Relaxed point defects in TiSi9N16Ge2 (Pm)

Each is one defect in a periodic cell, named by the atoms that it adds and removes. Nearby atoms may have rearranged, and its site needn't be the most stable one. Unless it was free, the lattice is the bulk crystal's, which may come from another functional.

One N vacancy (Ge8N63Si36Ti4, charge -3), loosely relaxed in r2SCAN:
111
Lattice="3.8757 5.908 -6.6696 3.8757 -5.908 -6.6696 -11.7281 0 -6.6543" pbc="T T T"
Si -3.657 0 -17.27
N -3.75 0.002 -15.577
N 3.723 0.003 -15.567
N -1.003 0 -15.503
N -6.598 -1.374 -15.39
Ti -5.597 -2.849 -14.895
Si 2.145 0.004 -14.856
Ti -5.592 0.238 -14.902
Ti -5.595 2.712 -14.905
Si -2.454 -2.952 -14.508
Si -2.449 0.002 -14.503
Si 5.084 0.004 -14.494
Si -2.45 2.952 -14.503
N -2.414 -1.48 -13.538
N -2.408 1.477 -13.535
N 2.286 0.007 -13.119
N -5.32 -2.951 -12.984
N -5.265 -0.013 -12.969
N -5.265 2.964 -12.97
Si 2.316 -1.48 -12.198
Si -5.321 -4.432 -12.108
Si -5.302 -1.468 -12.102
Si -5.323 1.476 -12.143
Si 2.364 1.475 -12.122
Si -5.302 4.419 -12.103
Si -2.315 -4.432 -11.802
Si -2.311 -1.479 -11.798
Ge 5.458 -1.477 -11.772
Si -2.319 1.476 -11.795
Si -2.311 4.431 -11.798
Ge 5.45 1.475 -11.715
N -1.476 -2.959 -11.345
N -1.48 -0.004 -11.34
N 6.459 -0.013 -11.315
N -1.481 2.956 -11.341
N 3.705 -1.506 -11.197
N 0.901 1.476 -11.151
N -6.761 -4.432 -11.141
N -3.899 -4.432 -11.083
N -6.755 -1.475 -11.135
N -3.886 -1.495 -11.069
N 0.914 -1.48 -11.136
N -6.765 1.476 -11.144
N -3.896 1.476 -11.08
N 3.735 1.475 -11.088
N -6.755 4.428 -11.136
N -3.886 4.445 -11.069
Si -7.533 -2.955 -10.6
Si 0.104 -2.955 -10.618
Si -7.531 0.001 -10.617
Si 0.11 0.006 -10.626
Si 0.109 2.947 -10.627
Si -7.53 2.952 -10.617
Si -4.112 -4.432 -9.363
Si -4.11 -1.482 -9.358
Ge 3.445 -1.445 -9.376
Si -4.116 1.476 -9.377
Si -4.11 4.433 -9.358
Ge 3.794 1.475 -9.109
N -7.627 -2.955 -8.907
N -0.153 -2.957 -8.896
N -7.648 0.003 -8.916
N -0.152 -0.001 -8.905
N 2.568 0.043 -8.871
N 2.571 2.909 -8.868
N -7.649 2.952 -8.916
N -0.151 2.954 -8.906
N -4.879 -2.956 -8.833
N 2.568 -2.957 -8.841
N -4.89 -0.001 -8.842
N -4.891 2.954 -8.842
N -10.471 -1.581 -8.722
N -10.414 1.477 -8.673
N -2.536 1.476 -8.657
N -2.533 -4.432 -8.647
N -2.534 -1.481 -8.635
N -2.534 4.433 -8.636
Si -1.731 -2.96 -8.186
Ti -9.472 -0.105 -8.227
Si -1.73 0.001 -8.207
Si -1.73 2.951 -8.207
Si 1.229 0.011 -7.856
Si 1.229 2.943 -7.857
Si 1.208 -2.959 -7.823
Si -6.329 -0.002 -7.838
N 1.245 -4.432 -6.907
N -6.29 -1.474 -6.869
N 1.242 -1.469 -6.933
N -6.304 1.477 -6.874
N 1.233 1.477 -6.922
N 1.241 4.423 -6.933
N -1.616 0.004 -6.469
N -1.616 2.947 -6.469
N -1.589 -2.965 -6.45
N -9.194 -0.006 -6.315
Si -1.56 -1.477 -5.529
Si -1.557 1.475 -5.519
Ge 1.583 -1.48 -5.103
Ge 1.587 1.476 -5.102
N -5.353 0.003 -4.675
N 2.583 -2.944 -4.645
N 2.549 -0.002 -4.593
N 2.55 2.953 -4.593
N -2.962 -1.476 -4.467
N -0.171 -1.452 -4.528
N -2.959 1.476 -4.459
N -0.162 1.474 -4.505
Si -3.771 -0.001 -3.949
Ge -0.429 -1.512 -2.707
Ge -0.387 1.476 -2.68
N -1.307 0.001 -2.171

One N vacancy (Ge8N63Si36Ti4, charge +1), loosely relaxed in r2SCAN:
111
Lattice="3.8757 5.908 -6.6696 3.8757 -5.908 -6.6696 -11.7281 0 -6.6543" pbc="T T T"
Si -3.67 -0.006 -17.29
N -3.797 0.007 -15.562
N 3.731 0.005 -15.562
N -1.034 -0.004 -15.545
N -6.533 -1.447 -15.415
Ti -5.591 0.034 -14.965
Ti -5.59 2.919 -14.965
Ti -5.529 -2.946 -14.904
Si 2.145 0.005 -14.863
Si -2.408 -2.957 -14.5
Si -2.42 -0.003 -14.49
Si 5.073 -0.005 -14.488
Si -2.42 2.957 -14.49
N -2.43 -1.478 -13.55
N -2.433 1.477 -13.55
N -5.375 0.006 -13.067
N 2.296 0.006 -13.121
N -5.375 2.943 -13.068
N -5.33 -2.958 -13.005
Si 2.307 -1.482 -12.202
Si -5.311 -4.433 -12.096
Si -5.323 -1.477 -12.116
Si -5.307 1.475 -12.12
Si 2.33 1.475 -12.148
Si -5.324 4.428 -12.117
Si -2.305 -4.432 -11.801
Si -2.305 -1.477 -11.802
Si -2.297 1.477 -11.801
Ge 5.441 1.474 -11.768
Si -2.307 4.429 -11.802
Ge 5.445 -1.482 -11.748
N -1.481 -2.953 -11.347
N -1.475 -0.001 -11.348
N -1.475 2.954 -11.348
N -6.781 -1.48 -11.159
N 3.7 -1.493 -11.176
N -6.764 1.475 -11.163
N -6.781 4.431 -11.158
N -6.782 -4.432 -11.137
N -3.9 -4.432 -11.091
N -3.909 -1.459 -11.109
N 0.932 -1.479 -11.111
N 6.371 0.009 -11.134
N -3.903 1.475 -11.114
N 0.921 1.476 -11.119
N 3.735 1.474 -11.108
N -3.911 4.409 -11.108
Si -7.545 -2.95 -10.62
Si 0.103 -2.955 -10.618
Si -7.542 0.003 -10.631
Si 0.113 0.001 -10.622
Si -7.541 2.948 -10.63
Si 0.112 2.952 -10.622
Si -4.11 -4.432 -9.369
Si -4.104 -1.475 -9.377
Ge 3.438 -1.473 -9.377
Si -4.096 1.476 -9.379
Si -4.104 4.427 -9.377
Ge 3.685 1.476 -9.242
N -7.673 -2.959 -8.892
N -4.91 -2.951 -8.874
N -0.145 -2.959 -8.892
N -7.627 -0.002 -8.916
N -4.883 0.003 -8.863
N -0.117 -0.008 -8.896
N -4.882 2.949 -8.863
N -7.626 2.957 -8.915
N -0.117 2.962 -8.895
N 2.607 -2.952 -8.777
N -10.409 -1.51 -8.745
N -2.53 -1.483 -8.661
N 2.677 0.029 -8.727
N -10.414 1.475 -8.706
N -2.512 1.476 -8.685
N 2.675 2.922 -8.729
N -2.53 4.436 -8.661
N -2.544 -4.432 -8.645
Si -1.732 -2.96 -8.193
Ti -9.405 -0.011 -8.235
Si -1.715 -0.004 -8.214
Si -1.716 2.956 -8.215
Si 1.197 -2.951 -7.818
Si -6.285 0.003 -7.83
Si 1.23 0.01 -7.813
Si 1.229 2.943 -7.813
N 1.261 -4.432 -6.909
N -6.305 -1.476 -6.88
N 1.262 -1.479 -6.904
N -6.3 1.477 -6.878
N 1.244 1.477 -6.898
N 1.262 4.432 -6.903
N -1.58 -2.963 -6.451
N -1.608 0 -6.474
N -1.608 2.951 -6.474
N -9.206 0.001 -6.336
Si -1.569 -1.474 -5.532
Si -1.571 1.476 -5.531
Ge 1.571 -1.475 -5.079
Ge 1.57 1.477 -5.082
N -5.357 -0.003 -4.678
N 2.538 0 -4.562
N 2.54 2.953 -4.562
N 2.496 -2.967 -4.465
N -0.174 -1.465 -4.507
N -0.176 1.474 -4.501
N -2.944 -1.477 -4.441
N -2.954 1.476 -4.448
Si -3.772 0 -3.949
Ge -0.437 -1.484 -2.708
Ge -0.413 1.477 -2.695
N -1.268 -0.004 -2.109

One N vacancy (Ge8N63Si36Ti4, charge -1), loosely relaxed in r2SCAN:
111
Lattice="3.8757 5.908 -6.6696 3.8757 -5.908 -6.6696 -11.7281 0 -6.6543" pbc="T T T"
Si -3.662 -0.002 -17.288
N -3.747 -0.006 -15.577
N 3.726 0 -15.57
N -1.007 -0.001 -15.521
N -6.58 -1.384 -15.385
Ti -5.588 -2.878 -14.907
Si 2.146 0.003 -14.864
Ti -5.514 0.14 -14.877
Ti -5.514 2.814 -14.878
Si -2.441 -2.955 -14.504
Si -2.416 -0.003 -14.494
Si 5.081 -0.004 -14.504
Si -2.416 2.956 -14.494
N -2.42 -1.478 -13.542
N -2.416 1.477 -13.54
N 2.287 0.006 -13.126
N -5.33 -2.951 -12.996
N -5.318 0.003 -12.988
N -5.319 2.948 -12.989
Si 2.311 -1.48 -12.2
Si -5.314 -4.433 -12.11
Si -5.316 -1.48 -12.1
Si -5.305 1.476 -12.088
Si 2.34 1.475 -12.145
Si -5.316 4.431 -12.1
Si -2.31 -4.432 -11.803
Si -2.308 -1.479 -11.798
Ge 5.448 -1.475 -11.757
Si -2.303 1.476 -11.792
Ge 5.442 1.476 -11.774
Si -2.309 4.431 -11.798
N -1.481 -2.956 -11.347
N -1.479 -0.004 -11.342
N -1.479 2.956 -11.342
N 3.701 -1.497 -11.189
N 6.409 0.01 -11.213
N -6.768 -4.432 -11.142
N -3.901 -4.433 -11.091
N -6.773 -1.476 -11.149
N -3.899 -1.478 -11.087
N 0.918 -1.48 -11.131
N -6.769 1.476 -11.146
N -3.892 1.476 -11.08
N 0.905 1.476 -11.143
N 3.733 1.475 -11.126
N -6.773 4.428 -11.15
N -3.9 4.427 -11.087
Si -7.537 -2.953 -10.618
Si 0.104 -2.955 -10.623
Si -7.544 0 -10.615
Si 0.112 0.002 -10.623
Si 0.112 2.95 -10.623
Si -7.545 2.952 -10.614
Si -4.102 -4.432 -9.37
Si -4.105 -1.476 -9.365
Ge 3.446 -1.451 -9.375
Si -4.106 1.476 -9.361
Si -4.105 4.427 -9.365
Ge 3.725 1.476 -9.219
N -4.882 -2.955 -8.851
N -0.149 -2.954 -8.9
N -7.623 -2.948 -8.907
N -7.647 -0.003 -8.912
N -4.892 0 -8.851
N -0.14 -0.004 -8.9
N -7.647 2.957 -8.912
N -4.892 2.952 -8.85
N -0.141 2.958 -8.901
N 2.583 -2.952 -8.826
N 2.594 0.04 -8.831
N 2.595 2.912 -8.829
N -2.533 -4.432 -8.653
N -10.456 -1.57 -8.717
N -10.419 1.477 -8.687
N -2.527 1.475 -8.661
N -2.532 -1.48 -8.648
N -2.532 4.432 -8.649
Si -1.73 -2.959 -8.194
Ti -9.464 -0.077 -8.238
Si -1.723 -0.001 -8.207
Si -1.724 2.953 -8.207
Si 1.206 -2.95 -7.834
Si -6.317 0.001 -7.835
Si 1.228 0.011 -7.839
Si 1.227 2.943 -7.839
N 1.26 -4.431 -6.928
N -6.296 -1.476 -6.872
N 1.262 -1.476 -6.92
N -6.306 1.477 -6.876
N 1.241 1.477 -6.911
N 1.261 4.43 -6.92
N -1.588 -2.963 -6.457
N -1.611 0 -6.47
N -1.611 2.95 -6.47
N -9.205 -0.006 -6.328
Si -1.565 -1.478 -5.531
Si -1.564 1.475 -5.526
Ge 1.573 -1.481 -5.088
Ge 1.575 1.476 -5.094
N -5.357 0 -4.677
N 2.541 -0.002 -4.577
N 2.541 2.955 -4.578
N 2.533 -2.966 -4.543
N -2.958 -1.477 -4.462
N -0.175 -1.462 -4.521
N -2.96 1.476 -4.461
N -0.17 1.474 -4.506
Si -3.772 -0.001 -3.954
Ge -0.431 -1.506 -2.706
Ge -0.403 1.476 -2.692
N -1.293 -0.004 -2.156

One N vacancy (Ge8N63Si36Ti4, charge -2, atomic moments summing to 0.7 μB), loosely relaxed in r2SCAN:
111
Lattice="3.8757 5.908 -6.6696 3.8757 -5.908 -6.6696 -11.7281 0 -6.6543" pbc="T T T"
Si -3.656 -0.001 -17.277
N -3.747 -0.001 -15.577
N 3.724 0 -15.57
N -1.005 0 -15.511
N -6.595 -1.376 -15.385
Ti -5.595 -2.857 -14.899
Si 2.145 0.004 -14.86
Ti -5.557 0.203 -14.892
Ti -5.559 2.746 -14.894
Si -2.449 -2.953 -14.505
Si -2.434 0 -14.499
Si 5.083 -0.002 -14.503
Si -2.435 2.953 -14.498
N -2.419 -1.479 -13.539
N -2.412 1.476 -13.536
N 2.289 0.007 -13.123
N -5.324 -2.95 -12.99
N -5.293 -0.002 -12.976
N -5.293 2.952 -12.977
Si 2.314 -1.48 -12.199
Si -5.317 -4.432 -12.11
Si -5.309 -1.471 -12.102
Si -5.311 1.476 -12.108
Si 2.353 1.475 -12.135
Si -5.308 4.422 -12.103
Si -2.314 -4.432 -11.802
Si -2.31 -1.479 -11.797
Ge 5.455 -1.474 -11.764
Si -2.311 1.476 -11.793
Ge 5.452 1.476 -11.762
Si -2.31 4.431 -11.797
N -1.479 -2.958 -11.346
N -1.48 -0.004 -11.34
N 6.433 0.002 -11.259
N -1.48 2.956 -11.34
N 3.704 -1.5 -11.195
N -6.764 -4.432 -11.145
N -3.9 -4.433 -11.087
N -6.764 -1.475 -11.141
N -3.893 -1.486 -11.076
N 0.917 -1.48 -11.134
N -6.767 1.476 -11.141
N -3.893 1.476 -11.075
N 0.905 1.476 -11.147
N 3.742 1.475 -11.115
N -6.763 4.428 -11.142
N -3.893 4.436 -11.077
Si -7.532 -2.955 -10.606
Si 0.104 -2.955 -10.623
Si -7.537 0 -10.612
Si 0.111 0.004 -10.624
Si 0.111 2.948 -10.624
Si -7.537 2.953 -10.613
Si -4.108 -4.432 -9.366
Si -4.108 -1.479 -9.36
Ge 3.444 -1.448 -9.377
Si -4.112 1.476 -9.365
Si -4.108 4.431 -9.361
Ge 3.746 1.477 -9.185
N -7.624 -2.953 -8.906
N -0.151 -2.954 -8.9
N -7.65 -0.001 -8.911
N -0.146 -0.002 -8.902
N 2.577 0.043 -8.857
N 2.576 2.911 -8.857
N -7.65 2.955 -8.912
N -0.146 2.956 -8.902
N -4.881 -2.956 -8.841
N 2.574 -2.954 -8.838
N -4.892 -0.001 -8.845
N -4.892 2.953 -8.845
N -2.532 -4.432 -8.65
N -10.469 -1.578 -8.716
N -10.414 1.477 -8.675
N -2.532 1.476 -8.656
N -2.534 -1.48 -8.64
N -2.533 4.432 -8.64
Si -1.731 -2.96 -8.191
Ti -9.471 -0.097 -8.23
Si -1.727 0 -8.206
Si -1.727 2.952 -8.206
Si 1.207 -2.953 -7.833
Si -6.325 -0.002 -7.835
Si 1.228 0.012 -7.847
Si 1.228 2.943 -7.847
N 1.254 -4.431 -6.925
N -6.294 -1.476 -6.869
N 1.257 -1.473 -6.927
N -6.307 1.477 -6.874
N 1.243 1.477 -6.915
N 1.256 4.427 -6.927
N -1.586 -2.964 -6.454
N -1.611 0.002 -6.469
N -1.611 2.948 -6.469
N -9.198 -0.007 -6.321
Si -1.561 -1.477 -5.53
Si -1.559 1.475 -5.521
Ge 1.579 -1.481 -5.094
Ge 1.583 1.476 -5.096
N -5.355 0.002 -4.677
N 2.557 -2.957 -4.588
N 2.546 -0.003 -4.584
N 2.546 2.955 -4.585
N -2.959 -1.477 -4.465
N -0.172 -1.458 -4.525
N -2.96 1.476 -4.461
N -0.164 1.474 -4.504
Si -3.772 -0.001 -3.954
Ge -0.43 -1.508 -2.708
Ge -0.391 1.476 -2.685
N -1.301 -0.001 -2.168

One Ti vacancy (Ge8N64Si36Ti3, charge -4), loosely relaxed in r2SCAN:
111
Lattice="3.8757 5.908 -6.6696 3.8757 -5.908 -6.6696 -11.7281 0 -6.6543" pbc="T T T"
Si -3.664 0 -17.232
N -3.764 0.001 -15.6
N -0.979 0 -15.486
N 3.751 0.001 -15.529
Ti -5.526 -2.706 -14.941
Si 2.143 0 -14.892
Ti -5.526 2.71 -14.942
Si -2.436 -2.947 -14.509
Si -2.525 0 -14.547
Si -2.436 2.948 -14.509
Si 5.095 0.001 -14.373
N -2.407 -1.487 -13.546
N -2.407 1.488 -13.546
N 2.158 -0.001 -13.161
N -5.327 -2.917 -13.003
N -5.304 -0.001 -13.006
N -5.326 2.916 -13.004
Si 2.251 -1.471 -12.215
Si 2.252 1.469 -12.215
Si -5.322 -4.4 -12.122
Si -5.31 -1.405 -12.147
Si -5.31 1.403 -12.149
Si -5.322 4.399 -12.122
Si -2.309 -4.431 -11.795
Si -2.323 -1.48 -11.815
Si -2.323 1.48 -11.815
Si -2.309 4.431 -11.795
Ge 5.434 -1.466 -11.495
N 6.54 0.001 -11.463
Ge 5.434 1.467 -11.494
N -1.475 -2.958 -11.339
N -1.496 0 -11.348
N -1.475 2.958 -11.339
N 3.591 -1.465 -11.195
N 3.591 1.46 -11.195
N -6.738 -4.419 -11.147
N -3.895 -4.431 -11.096
N -6.738 -1.467 -11.121
N -3.887 -1.499 -11.083
N 0.875 -1.474 -11.12
N -6.738 1.467 -11.122
N -3.888 1.497 -11.084
N 0.875 1.474 -11.12
N -6.738 4.419 -11.146
N -3.895 4.429 -11.097
Si 0.095 -2.953 -10.595
Si -7.51 -2.946 -10.647
Si -7.513 0.001 -10.62
Si 0.069 0 -10.617
Si -7.51 2.946 -10.646
Si 0.095 2.953 -10.595
Si -4.117 -4.441 -9.374
Si -4.108 -1.481 -9.385
Ge 3.479 -1.468 -9.355
Si -4.108 1.48 -9.386
Ge 3.479 1.47 -9.355
Si -4.117 4.44 -9.374
N 5.268 -1.51 -9.265
N 5.269 1.515 -9.267
N -0.147 -2.95 -8.875
N -7.626 -2.925 -8.931
N -7.622 0.001 -8.908
N -0.161 0.001 -8.892
N -7.626 2.927 -8.931
N -0.147 2.951 -8.876
N -4.876 -2.954 -8.842
N -4.875 0 -8.847
N -4.876 2.954 -8.842
N -2.519 -4.422 -8.686
N 2.595 -2.947 -8.731
N -10.364 -1.537 -8.659
N 2.614 0.001 -8.711
N -10.364 1.541 -8.659
N 2.596 2.949 -8.73
N -2.519 4.422 -8.686
N -2.535 -1.47 -8.648
N -2.535 1.469 -8.649
Si -1.737 -2.948 -8.203
Ti -9.411 0.002 -8.209
Si -1.74 0 -8.182
Si -1.737 2.947 -8.203
Si 1.194 -2.988 -7.756
Si -6.3 0 -7.836
Si 1.185 0.001 -7.805
Si 1.193 2.99 -7.756
N -6.279 -1.474 -6.871
N 1.167 -1.469 -6.893
N -6.279 1.474 -6.871
N 1.167 1.472 -6.893
N 1.185 -4.423 -6.819
N 1.185 4.425 -6.819
N -1.663 -2.943 -6.462
N -1.663 2.941 -6.462
N -1.612 -0.001 -6.434
N -9.167 -0.001 -6.321
Si -1.55 -1.485 -5.485
Si -1.55 1.483 -5.485
Ge 1.593 -1.484 -5.083
Ge 1.592 1.485 -5.083
N 2.63 -2.926 -4.716
N -5.34 0 -4.659
N 2.629 2.927 -4.714
N 2.556 0 -4.582
N -0.161 -1.49 -4.452
N -0.161 1.486 -4.452
N -2.949 -1.48 -4.42
N -2.95 1.479 -4.42
Si -3.758 0 -3.907
Ge -0.358 -1.492 -2.606
Ge -0.358 1.493 -2.606
N -1.254 0.001 -2.052

One Ti vacancy (Ge8N64Si36Ti3, charge -3, atomic moments summing to 0.7 μB), loosely relaxed in r2SCAN:
111
Lattice="3.8757 5.908 -6.6696 3.8757 -5.908 -6.6696 -11.7281 0 -6.6543" pbc="T T T"
Si -3.678 -0.008 -17.326
N -3.74 0.058 -15.611
N -0.98 0.003 -15.493
N 3.748 0 -15.531
Ti -5.556 -2.747 -14.922
Si 2.144 -0.001 -14.89
Ti -5.546 2.724 -14.932
Si -2.432 -2.938 -14.511
Si -2.444 0.004 -14.497
Si -2.428 2.949 -14.506
Si 5.093 0.003 -14.388
N -2.411 -1.474 -13.545
N -2.399 1.484 -13.542
N 2.175 -0.004 -13.159
N -5.343 -2.922 -12.983
N -5.3 -0.002 -12.999
N -5.335 2.913 -12.993
Si 2.261 -1.472 -12.208
Si 2.253 1.47 -12.216
Si -5.311 -4.405 -12.116
Si -5.317 -1.405 -12.138
Si -5.315 1.402 -12.139
Si -5.313 4.396 -12.124
Si -2.305 -4.429 -11.802
Si -2.324 -1.479 -11.798
Si -2.322 1.484 -11.798
Si -2.306 4.435 -11.801
Ge 5.423 -1.476 -11.559
N 6.512 -0.007 -11.452
Ge 5.421 1.47 -11.516
N -1.474 -2.956 -11.346
N -1.494 0.001 -11.349
N -1.476 2.962 -11.343
N 3.606 -1.471 -11.185
N 3.593 1.458 -11.194
N -6.746 4.425 -11.153
N -6.74 -4.435 -11.132
N -3.889 -4.433 -11.094
N -6.746 -1.472 -11.106
N -3.89 -1.498 -11.079
N 0.883 -1.474 -11.117
N -6.748 1.473 -11.107
N -3.889 1.497 -11.078
N 0.878 1.475 -11.12
N -3.893 4.431 -11.097
Si -7.526 2.95 -10.653
Si 0.1 -2.953 -10.596
Si -7.522 -2.949 -10.648
Si -7.524 0 -10.619
Si 0.076 0 -10.615
Si 0.098 2.955 -10.598
Si -4.105 -4.432 -9.375
Si -4.107 -1.478 -9.38
Si -4.108 1.479 -9.38
Ge 3.485 1.465 -9.353
Si -4.109 4.435 -9.378
Ge 3.5 -1.466 -9.341
N 5.284 -1.496 -9.183
N 5.274 1.507 -9.233
N -7.619 -3.001 -8.929
N -0.143 -2.953 -8.877
N -7.627 0.009 -8.904
N -0.158 0 -8.893
N -7.625 3.038 -8.934
N -0.147 2.953 -8.879
N -4.875 -2.955 -8.842
N -4.878 0.001 -8.845
N -4.878 2.957 -8.843
N -2.52 -4.423 -8.68
N 2.604 -2.947 -8.735
N -10.374 -1.537 -8.658
N -2.533 -1.47 -8.652
N 2.615 -0.002 -8.72
N -10.378 1.52 -8.666
N 2.599 2.946 -8.738
N -2.523 4.423 -8.682
N -2.535 1.471 -8.649
Si -1.733 -2.947 -8.204
Ti -9.421 -0.006 -8.207
Si -1.738 0 -8.186
Si -1.736 2.948 -8.203
Si 1.2 -2.987 -7.763
Si -6.302 0.004 -7.835
Si 1.189 -0.002 -7.808
Si 1.196 2.981 -7.769
N -6.288 -1.476 -6.878
N 1.176 -1.473 -6.896
N -6.29 1.487 -6.881
N 1.176 1.47 -6.897
N 1.195 -4.426 -6.822
N 1.193 4.423 -6.832
N -1.657 -2.945 -6.465
N -1.653 2.944 -6.464
N -1.613 -0.002 -6.44
N -9.177 -0.002 -6.314
Si -1.554 -1.485 -5.492
Si -1.556 1.482 -5.493
Ge 1.589 -1.485 -5.085
Ge 1.584 1.475 -5.084
N 2.619 -2.933 -4.706
N -5.34 0.003 -4.669
N 2.609 2.927 -4.701
N 2.549 -0.003 -4.578
N -0.164 -1.494 -4.461
N -0.168 1.482 -4.462
N -2.949 -1.478 -4.422
N -2.95 1.478 -4.422
Si -3.759 0.001 -3.91
Ge -0.364 -1.493 -2.62
Ge -0.37 1.487 -2.622
N -1.258 -0.003 -2.061

One Si vacancy (Ge8N64Si35Ti4, charge -4), loosely relaxed in r2SCAN:
111
Lattice="3.8757 5.908 -6.6696 3.8757 -5.908 -6.6696 -11.7281 0 -6.6543" pbc="T T T"
Si -3.657 0.001 -17.3
N -3.735 0.002 -15.588
N -1.017 0.001 -15.559
N -6.542 -1.455 -15.388
N 3.697 0.004 -15.421
N -6.542 1.459 -15.388
Ti -5.603 -3.001 -14.942
Ti -5.521 0.002 -14.899
Si 2.182 0.001 -14.869
Ti -5.602 3.004 -14.942
Si -2.437 -2.951 -14.52
Si -2.4 0.001 -14.507
Si 4.998 0.002 -14.474
Si -2.437 2.954 -14.52
N -2.408 -1.475 -13.554
N -2.408 1.479 -13.555
N 2.156 0.001 -13.078
N -5.336 -2.957 -13.025
N -5.302 0.001 -12.992
N -5.336 2.958 -13.025
Si 2.259 -1.474 -12.172
Si 2.259 1.475 -12.171
Si -5.292 -4.436 -12.123
Si -5.281 -1.492 -12.111
Si -5.281 1.493 -12.111
Si -5.292 4.438 -12.122
Si -2.252 -4.496 -11.812
Si -2.255 -1.506 -11.802
Si -2.255 1.508 -11.802
Si -2.252 4.497 -11.811
Ge 5.438 -1.484 -11.737
Ge 5.438 1.485 -11.736
N -1.413 -2.982 -11.369
N -1.475 0.001 -11.354
N -1.413 2.983 -11.368
N -6.759 -4.437 -11.162
N 6.408 0.001 -11.206
N -6.758 4.439 -11.162
N -3.9 -4.396 -11.112
N -6.723 -1.484 -11.132
N -3.867 -1.49 -11.105
N 0.907 -1.453 -11.07
N 3.681 -1.499 -11.144
N -6.724 1.487 -11.132
N -3.867 1.49 -11.105
N 0.907 1.453 -11.07
N 3.682 1.496 -11.144
N -3.899 4.397 -11.111
Si -7.518 -2.961 -10.624
Si 0.179 -3.006 -10.578
Si -7.495 0.001 -10.606
Si 0.097 0.001 -10.604
Si -7.518 2.964 -10.623
Si 0.181 3.009 -10.579
Si -4.094 -4.429 -9.4
Si -4.108 -1.48 -9.383
Si -4.109 1.481 -9.383
Si -4.094 4.431 -9.399
Ge 3.447 -1.484 -9.332
Ge 3.447 1.488 -9.332
N -7.654 -2.975 -8.924
N -4.909 -2.954 -8.89
N -0.14 -2.918 -8.868
N -7.685 0.002 -8.913
N -4.916 0.001 -8.889
N -0.168 0.002 -8.877
N -0.14 2.922 -8.869
N -7.654 2.979 -8.924
N -4.909 2.955 -8.89
N 2.599 0.002 -8.756
N -2.545 -1.481 -8.661
N -2.545 1.482 -8.661
N -2.564 -4.425 -8.644
N 2.66 -2.931 -8.628
N 2.661 2.936 -8.629
N -2.564 4.426 -8.644
Ti -9.556 0.002 -8.289
Si -1.727 -2.976 -8.216
Si -1.753 0.001 -8.185
Si -1.727 2.977 -8.216
Si 1.185 -2.95 -7.776
Si -6.335 0.001 -7.829
Si 1.181 0.002 -7.811
Si 1.185 2.955 -7.778
N 1.24 -4.41 -6.858
N -6.332 -1.497 -6.915
N 1.241 -1.459 -6.898
N -6.331 1.5 -6.915
N 1.241 1.464 -6.899
N 1.239 4.415 -6.859
N -1.606 -2.977 -6.492
N -1.659 -0.001 -6.459
N -1.607 2.977 -6.491
N -9.22 0 -6.363
Si -1.544 -1.507 -5.526
Si -1.543 1.506 -5.527
Ge 1.639 -1.462 -5.088
Ge 1.639 1.464 -5.089
N -5.397 0 -4.774
N 2.648 0.002 -4.651
N 2.576 -2.955 -4.579
N -0.085 -1.446 -4.577
N -0.086 1.441 -4.578
N 2.576 2.958 -4.579
N -2.54 -1.725 -4.207
N -2.538 1.729 -4.206
Ge -0.747 -1.479 -2.885
Ge -0.755 1.484 -2.889
N 1.216 -1.489 -2.155
N 1.215 1.493 -2.155
N -1.239 0.003 -1.97
